Relaxed surfaces of CuNiSb2 (P-3m1)

Miller indices refer to the conventional cell with roughly a = 4.0 Å, c = 5.1 Å. A slab's termination, or an adsorbate's site, needn't be the most stable one. Unless it was free, the lattice is the bulk crystal's, which may come from another functional.

A (10-10) slab (4 Cu, 4 Ni and 8 Sb atoms), relaxed in r2SCAN:
16
Lattice="4.0638 0 0 0 5.1087 0 0 0 27.1844" pbc="T T F"
Sb 0 3.758 7.312
Cu 2.032 0.069 8.398
Ni 2.032 2.691 8.473
Sb 0 1.441 9.349
Sb 2.032 3.77 10.768
Cu 0 0.028 11.839
Ni 0 2.579 11.849
Sb 2.032 1.396 12.96
Sb 0 3.713 14.225
Ni 2.032 2.529 15.335
Cu 2.032 5.081 15.345
Sb 0 1.338 16.416
Sb 2.032 3.668 17.835
Ni 0 2.417 18.711
Cu 0 5.04 18.786
Sb 2.032 1.35 19.873

A (20-21) slab (14 Cu, 14 Ni and 28 Sb atoms), relaxed in r2SCAN:
56
Lattice="8.1276 0 0 2.0319 10.8065 0 0 0 25.9263" pbc="T T F"
Sb 1.987 3.871 7.406
Sb 6.137 3.868 7.409
Ni 8.133 2.451 8.25
Ni 4.054 2.606 8.189
Sb 5.977 0.986 8.328
Sb 2.143 0.98 8.375
Sb 2.022 8.466 8.822
Cu 4.051 4.919 8.857
Cu 8.136 4.858 8.889
Sb 6.109 8.552 8.935
Cu 8.107 0.222 9.576
Ni 8.137 7.233 9.803
Ni 4.055 7.268 9.805
Sb 6.087 5.8 10.234
Sb 2.039 5.77 10.299
Cu 4.069 9.682 10.333
Cu 8.138 9.632 10.411
Sb 4.049 2.654 10.635
Sb 8.149 2.779 10.692
Ni 6.136 1.224 11.18
Ni 1.997 1.223 11.308
Sb 6.095 10.568 11.906
Cu 6.078 3.701 12.104
Cu 2.056 3.645 12.182
Sb 2.043 10.573 12.151
Sb 4.049 7.59 12.309
Sb 8.14 7.573 12.31
Ni 6.088 6.113 12.948
Ni 2.04 6.085 12.978
Sb 4.079 4.608 13.618
Sb 8.115 4.625 13.616
Cu 6.072 8.553 13.744
Sb 6.084 1.625 13.775
Cu 2.049 8.497 13.823
Sb 2.033 1.63 14.02
Ni 4.099 0.168 14.618
Ni 8.088 0.168 14.746
Sb 8.106 9.419 15.234
Sb 4.079 9.544 15.291
Cu 8.117 2.566 15.516
Cu 4.059 2.516 15.594
Sb 6.088 6.429 15.627
Sb 2.04 6.399 15.692
Ni 4.073 4.931 16.122
Ni 8.118 4.965 16.123
Cu 6.116 1.17 16.35
Sb 2.019 3.646 16.991
Cu 8.119 7.34 17.038
Sb 6.105 3.732 17.104
Cu 4.077 7.28 17.069
Sb 0.118 0.406 17.598
Sb 3.952 0.412 17.552
Ni 4.074 9.593 17.737
Ni 8.123 9.747 17.677
Sb 1.99 8.331 18.517
Sb 6.141 8.328 18.521

A (10-12) slab (7 Cu, 7 Ni and 14 Sb atoms), relaxed in r2SCAN:
28
Lattice="4.0638 0 0 0 8.6973 0 0 0 27.1699" pbc="T T F"
Sb 2.032 8.453 7.107
Ni 0 1.366 7.53
Sb 2.032 2.997 7.504
Cu 2.032 5.676 7.616
Sb 0 5.674 9.213
Cu 0 2.973 9.419
Ni 2.032 7.325 9.521
Sb 0 0.182 9.694
Sb 2.032 2.85 11.204
Ni 0 4.461 11.524
Cu 2.032 0.132 11.563
Sb 2.032 6.092 11.785
Sb 0 0.039 13.343
Ni 2.032 1.653 13.585
Cu 0 6.002 13.585
Sb 0 3.267 13.827
Sb 2.032 5.911 15.385
Cu 2.032 3.173 15.606
Ni 0 7.542 15.646
Sb 2.032 0.456 15.966
Sb 0 3.124 17.476
Ni 2.032 4.678 17.648
Cu 0 0.333 17.751
Sb 0 6.329 17.957
Ni 0 1.939 19.639
Cu 2.032 6.327 19.553
Sb 2.032 0.309 19.666
Sb 2.032 3.55 20.063

A (10-11) slab (10 Cu, 10 Ni and 20 Sb atoms), relaxed in r2SCAN:
40
Lattice="6.5279 0 0 -2.5299 7.7239 0 0 0 28.7711" pbc="T T F"
Cu 3.738 7.647 7.872
Sb 1.372 6.886 8.163
Sb 2.736 3.043 8.278
Ni 1.933 0.635 8.773
Ni 0.726 4.535 8.823
Sb -0.17 2.208 8.876
Sb -1.433 5.807 8.867
Cu 4.004 1.322 9.98
Cu 2.757 5.166 10.028
Sb 1.575 0.519 11.221
Sb 0.36 4.395 11.303
Ni -0.538 1.972 11.51
Ni -1.8 5.817 11.508
Sb 2.542 7.257 11.73
Sb 3.816 3.377 11.766
Cu 1.478 2.606 12.967
Cu 0.189 6.495 12.978
Sb 5.622 1.838 14.081
Sb 4.347 5.703 14.085
Ni 3.467 3.267 14.41
Ni 2.202 7.142 14.361
Sb 2.577 0.847 14.69
Sb 1.322 4.707 14.686
Cu 0.194 0.08 15.804
Cu -1.048 3.914 15.793
Sb 3.128 3.153 17.041
Sb 1.853 7.033 17.005
Ni 2.209 0.714 17.261
Ni 0.941 4.592 17.263
Sb -1.219 6.014 17.468
Sb 0.096 2.166 17.55
Cu 2.912 5.243 18.743
Cu 4.196 1.364 18.791
Sb 1.841 0.477 19.895
Sb 0.575 4.603 19.904
Ni -1.584 5.875 19.948
Ni -0.261 2.051 19.998
Sb 2.934 7.367 20.493
Sb 4.297 3.523 20.608
Cu 1.931 2.762 20.899

A (11-21) slab (14 Cu, 14 Ni and 28 Sb atoms), relaxed in r2SCAN:
56
Lattice="7.0387 0 0 0 10.9959 0 0 0 27.4964" pbc="T T F"
Sb 4.737 9.437 7.57
Sb 1.277 4.175 7.758
Sb 5.887 2.31 8.253
Ni 3.524 3.205 8.327
Sb 2.377 7.67 8.395
Ni 0.026 8.705 8.385
Cu 3.69 0.761 8.958
Cu 0.138 6.237 9.014
Cu 5.986 10.881 9.303
Sb 1.453 10.506 9.367
Sb 4.715 5.04 9.468
Ni 0.008 3.91 10.024
Ni 3.679 9.406 10.067
Sb 2.344 2.788 10.414
Sb 5.891 8.167 10.449
Cu 3.437 6.994 10.81
Cu 0.004 1.534 10.878
Sb 1.208 5.696 11.441
Sb 4.708 0.251 11.562
Ni 3.544 4.626 11.847
Ni 0.055 10.127 11.758
Sb 5.862 3.567 12.239
Sb 2.369 9.061 12.254
Cu 0.027 7.768 12.835
Cu 3.54 2.275 12.869
Sb 1.171 0.936 13.32
Sb 4.664 6.444 13.348
Ni 0.011 5.385 13.707
Ni 3.508 10.868 13.79
Sb 5.894 9.809 14.148
Sb 2.348 4.32 14.176
Cu 7.018 2.982 14.628
Cu 3.492 8.485 14.661
Sb 1.15 7.191 15.243
Sb 4.696 1.689 15.257
Ni 7.014 0.631 15.65
Ni 3.465 6.125 15.739
Sb 5.85 5.006 15.934
Sb 2.311 10.556 16.055
Cu 3.515 3.722 16.618
Cu 0.083 9.259 16.686
Sb 4.668 8.085 17.047
Sb 1.175 2.469 17.083
Ni 6.879 6.846 17.429
Ni 3.511 1.347 17.473
Sb 5.843 0.217 18.029
Sb 2.067 5.747 18.129
Cu 4.572 5.372 18.193
Cu 6.868 4.496 18.538
Cu 3.382 10.015 18.482
Ni 3.494 7.547 19.111
Sb 1.143 8.582 19.101
Ni 7.034 2.052 19.169
Sb 4.671 2.947 19.243
Sb 2.243 1.082 19.738
Sb 5.821 6.815 19.926

A (10-13) slab (14 Cu, 14 Ni and 28 Sb atoms), relaxed in r2SCAN:
56
Lattice="8.1276 0 0 2.0319 11.7291 0 0 0 25.0102" pbc="T T F"
Sb 8.128 2.749 7.325
Cu 8.135 0.161 7.41
Sb 4.063 2.72 7.385
Ni 2.014 4.191 8.101
Ni 6.114 4.189 8.101
Sb 4.065 5.733 8.283
Sb 8.128 5.802 8.338
Sb 4.102 11.131 8.793
Sb 8.095 11.137 8.799
Cu 4.069 8.317 8.892
Cu 8.128 8.376 8.88
Ni 4.067 0.98 9.426
Ni 8.124 1.054 9.585
Sb 2.044 2.516 9.911
Sb 6.083 2.524 9.919
Cu 2.03 5.399 10.221
Cu 6.098 5.4 10.221
Sb 2.026 8.103 10.447
Sb 6.106 8.103 10.453
Ni 4.062 9.677 11.007
Ni 8.134 9.686 11.035
Sb 2.032 11.18 11.487
Sb 6.1 11.195 11.492
Cu 4.065 2.18 11.725
Cu 8.122 2.215 11.772
Sb 4.064 4.947 11.915
Sb 8.129 4.96 11.93
Ni 2.032 6.506 12.505
Ni 6.096 6.506 12.505
Sb 4.063 8.052 13.08
Sb 8.128 8.064 13.096
Cu 4.07 10.796 13.238
Cu 8.126 10.831 13.285
Sb 2.031 1.831 13.523
Sb 6.091 1.816 13.518
Ni 4.058 3.326 13.975
Ni 8.13 3.335 14.003
Sb 2.038 4.909 14.563
Sb 6.086 4.908 14.557
Cu 2.034 7.613 14.789
Cu 6.093 7.612 14.789
Sb 2.02 10.495 15.099
Sb 6.109 10.487 15.091
Ni 2.036 0.228 15.425
Ni 6.093 0.303 15.585
Cu 4.064 4.635 16.131
Cu 8.123 4.695 16.118
Sb 4.096 1.875 16.211
Sb 8.089 1.88 16.217
Sb 4.064 7.209 16.672
Sb 8.127 7.278 16.727
Ni 2.049 8.82 16.909
Ni 6.078 8.822 16.909
Cu 2.025 1.121 17.6
Sb 8.128 10.291 17.625
Sb 4.064 10.262 17.686

A (11-20) slab (7 Cu, 7 Ni and 14 Sb atoms), relaxed in r2SCAN:
28
Lattice="5.1087 0 0 0 7.0387 0 0 0 26.4715" pbc="T T F"
Sb 3.594 2.277 7.132
Sb 1.515 4.762 7.132
Cu 0 0 7.393
Ni 2.554 0 7.421
Cu 0 3.519 8.994
Sb 1.387 1.256 9.205
Sb 3.722 5.782 9.205
Ni 2.554 3.519 9.255
Cu 0 0 11.213
Ni 2.554 0 11.201
Sb 3.732 2.35 11.215
Sb 1.376 4.689 11.215
Sb 1.427 1.177 13.236
Cu 0 3.519 13.236
Ni 2.554 3.519 13.236
Sb 3.681 5.862 13.236
Cu 0 0 15.259
Ni 2.554 0 15.271
Sb 3.732 2.35 15.256
Sb 1.376 4.689 15.256
Ni 2.554 3.519 17.217
Sb 1.387 1.256 17.266
Sb 3.722 5.782 17.266
Cu 0 3.519 17.478
Cu 0 0 19.079
Ni 2.554 0 19.05
Sb 3.594 2.277 19.339
Sb 1.515 4.762 19.339
